Relaxed structures: Cd(0001) on TiO2(110) (rutile structure)

The metal film is strained to fit the substrate, and the learned potential PET-MAD placed it. DFT then relaxed the substrate's upper half and the film's two nearest planes, with the rest of the film rigid.

The strained film alone (60 Cd atoms), relaxed in r2SCAN+rVV10:
60
Lattice="-6.4818 5.9037 0 -6.4818 -11.8073 0 0 0 31.1025" pbc="T T F"
Cd -7.295 -10.175 16.919
Cd -9.464 -8.219 16.897
Cd -6.45 -7.413 16.929
Cd -11.623 -6.241 16.938
Cd -8.609 -5.453 16.865
Cd -5.596 -4.653 16.916
Cd -2.559 -3.856 16.853
Cd -10.779 -3.473 16.874
Cd -7.756 -2.693 16.92
Cd -4.739 -1.908 16.944
Cd -1.672 -1.109 16.941
Cd -9.913 -0.71 16.915
Cd -6.893 0.062 16.923
Cd -3.861 0.836 16.853
Cd -6.01 2.812 16.935
Cd -8.985 -3.879 19.65
Cd -7.678 -8.601 19.678
Cd -4.654 -7.808 19.673
Cd -9.836 -6.635 19.66
Cd -6.824 -5.844 19.686
Cd -3.788 -5.051 19.656
Cd -11.994 -4.661 19.683
Cd -5.96 -3.09 19.691
Cd -2.927 -2.3 19.659
Cd -8.116 -1.12 19.679
Cd -5.088 -0.332 19.68
Cd -2.065 0.456 19.672
Cd -7.25 1.636 19.685
Cd -4.22 2.417 19.652
Cd -6.383 4.39 19.7
Cd -7.258 -10.18 22.407
Cd -9.419 -8.212 22.407
Cd -6.394 -7.424 22.407
Cd -11.58 -6.244 22.407
Cd -8.555 -5.457 22.407
Cd -5.53 -4.669 22.407
Cd -2.505 -3.882 22.407
Cd -10.715 -3.489 22.407
Cd -7.691 -2.702 22.407
Cd -4.666 -1.914 22.407
Cd -1.641 -1.127 22.407
Cd -9.851 -0.734 22.407
Cd -6.826 0.053 22.407
Cd -3.801 0.841 22.407
Cd -5.962 2.809 22.407
Cd -7.691 -8.605 25.192
Cd -4.666 -7.818 25.192
Cd -9.851 -6.637 25.192
Cd -6.826 -5.85 25.192
Cd -3.801 -5.063 25.192
Cd -12.012 -4.669 25.192
Cd -8.987 -3.882 25.192
Cd -5.962 -3.095 25.192
Cd -2.937 -2.308 25.192
Cd -8.123 -1.127 25.192
Cd -5.098 -0.34 25.192
Cd -2.073 0.447 25.192
Cd -7.258 1.628 25.192
Cd -4.234 2.415 25.192
Cd -6.394 4.383 25.192

The substrate's slab alone (72 O and 36 Ti atoms), relaxed in r2SCAN+rVV10:
108
Lattice="-6.4818 5.9037 0 -6.4818 -11.8073 0 0 0 31.1025" pbc="T T F"
O -9.721 -8.846 5.5
O -9.721 -5.894 5.5
O -3.239 -5.894 5.5
O -9.721 -2.942 5.5
O -3.239 -2.942 5.5
O -3.239 0.01 5.5
O -7.681 -10.323 6.554
Ti -9.721 -7.364 6.58
O -7.681 -7.371 6.554
O -5.279 -7.372 6.556
O -11.76 -4.42 6.556
Ti -9.721 -4.412 6.58
O -7.681 -4.42 6.554
O -5.279 -4.42 6.556
Ti -3.239 -4.412 6.58
Ti -9.721 -1.46 6.58
O -7.681 -1.468 6.554
O -5.279 -1.468 6.556
Ti -3.239 -1.46 6.58
O -1.199 -1.468 6.554
O -7.681 1.484 6.554
O -5.279 1.484 6.556
Ti -3.239 1.491 6.58
O -5.279 4.436 6.556
Ti -6.48 -8.854 6.844
Ti -12.962 -5.902 6.844
Ti -6.48 -5.902 6.844
Ti -6.48 -2.95 6.844
Ti -6.48 0.002 6.844
Ti -6.48 2.954 6.844
O -9.721 -8.854 8.021
O -9.721 -5.902 8.021
O -3.239 -5.902 8.021
O -9.721 -2.95 8.021
O -3.239 -2.95 8.021
O -3.239 0.001 8.021
O -6.481 -11.806 8.69
O -6.481 -8.854 8.69
O -6.481 -5.902 8.69
O -6.481 -2.95 8.69
O -6.481 0.002 8.69
O -6.481 2.953 8.69
Ti -6.482 -10.331 9.963
O -10.991 -7.38 9.963
O -8.454 -7.38 9.963
Ti -6.482 -7.38 9.963
O -4.509 -7.38 9.963
Ti -9.723 -5.904 9.963
Ti -3.241 -5.904 9.963
O -10.991 -4.428 9.963
O -8.454 -4.428 9.963
Ti -6.482 -4.428 9.963
O -4.509 -4.428 9.963
Ti -9.723 -2.952 9.963
Ti -3.241 -2.952 9.963
O -8.454 -1.476 9.963
Ti -6.482 -1.476 9.963
O -4.509 -1.476 9.963
O -1.972 -1.476 9.963
Ti -3.241 0 9.963
O -8.454 1.476 9.963
Ti -6.482 1.476 9.963
O -4.509 1.476 9.963
O -1.972 1.476 9.963
Ti -3.241 2.952 9.963
Ti -6.482 4.428 9.963
O -6.482 -8.854 11.236
O -6.482 -5.902 11.236
O -6.482 -2.95 11.236
O -6.482 0.001 11.236
O 0 0.001 11.236
O -6.482 2.953 11.236
O -9.722 -5.909 11.905
O -9.722 -2.957 11.905
O -3.24 -2.957 11.905
O -9.722 -0.005 11.905
O -3.24 -0.005 11.905
O -3.24 2.947 11.905
Ti -6.481 -11.804 13.083
Ti -6.481 -8.852 13.083
Ti -6.481 -5.9 13.083
Ti -6.481 -2.948 13.083
Ti -6.481 0.004 13.083
Ti -6.481 2.956 13.083
Ti -9.722 -7.361 13.347
Ti -9.722 -4.409 13.347
Ti -3.24 -4.409 13.347
Ti -9.722 -1.457 13.347
Ti -3.24 -1.457 13.347
Ti -3.24 1.494 13.347
O -7.682 -10.328 13.371
O -7.682 -7.376 13.371
O -5.279 -7.376 13.37
O -11.761 -4.425 13.37
O -7.682 -4.425 13.371
O -5.279 -4.425 13.37
O -7.682 -1.473 13.371
O -5.279 -1.473 13.37
O -1.2 -1.473 13.371
O -7.682 1.479 13.371
O -5.279 1.479 13.37
O -5.279 4.431 13.37
O -9.722 -8.849 14.428
O -9.722 -5.897 14.428
O -3.24 -5.897 14.428
O -9.722 -2.945 14.428
O -3.24 -2.945 14.428
O -3.24 0.007 14.428

The strained film alone (60 Cd atoms), relaxed in r2SCAN+rVV10:
60
Lattice="-6.4818 5.9037 0 -6.4818 -11.8073 0 0 0 31.1025" pbc="T T F"
Cd -7.31 -10.168 16.664
Cd -9.47 -8.2 16.664
Cd -6.445 -7.413 16.664
Cd -11.631 -6.232 16.664
Cd -8.606 -5.445 16.664
Cd -5.581 -4.658 16.664
Cd -2.556 -3.871 16.664
Cd -10.767 -3.477 16.664
Cd -7.742 -2.69 16.664
Cd -4.717 -1.903 16.664
Cd -1.692 -1.116 16.664
Cd -9.902 -0.722 16.664
Cd -6.878 0.065 16.664
Cd -3.853 0.852 16.664
Cd -6.013 2.82 16.664
Cd -7.692 -8.626 19.453
Cd -4.668 -7.839 19.453
Cd -9.853 -6.658 19.453
Cd -6.828 -5.871 19.453
Cd -3.803 -5.084 19.453
Cd -12.014 -4.69 19.453
Cd -8.989 -3.903 19.453
Cd -5.964 -3.116 19.453
Cd -2.939 -2.329 19.453
Cd -8.124 -1.148 19.453
Cd -5.1 -0.361 19.453
Cd -2.075 0.426 19.453
Cd -7.26 1.607 19.453
Cd -4.235 2.394 19.453
Cd -6.396 4.362 19.453
Cd -7.287 -10.186 22.193
Cd -9.447 -8.218 22.193
Cd -6.422 -7.431 22.193
Cd -11.608 -6.251 22.193
Cd -8.583 -5.463 22.193
Cd -5.558 -4.676 22.193
Cd -2.533 -3.889 22.193
Cd -10.744 -3.496 22.193
Cd -7.719 -2.708 22.193
Cd -4.694 -1.921 22.193
Cd -1.669 -1.134 22.193
Cd -9.879 -0.74 22.193
Cd -6.855 0.047 22.193
Cd -3.83 0.834 22.193
Cd -5.99 2.802 22.193
Cd -7.719 -8.612 24.979
Cd -4.694 -7.825 24.979
Cd -9.879 -6.644 24.979
Cd -6.855 -5.857 24.979
Cd -3.83 -5.07 24.979
Cd -12.04 -4.676 24.979
Cd -9.015 -3.889 24.979
Cd -5.99 -3.102 24.979
Cd -2.966 -2.315 24.979
Cd -8.151 -1.134 24.979
Cd -5.126 -0.347 24.979
Cd -2.101 0.44 24.979
Cd -7.287 1.621 24.979
Cd -4.262 2.408 24.979
Cd -6.422 4.376 24.979
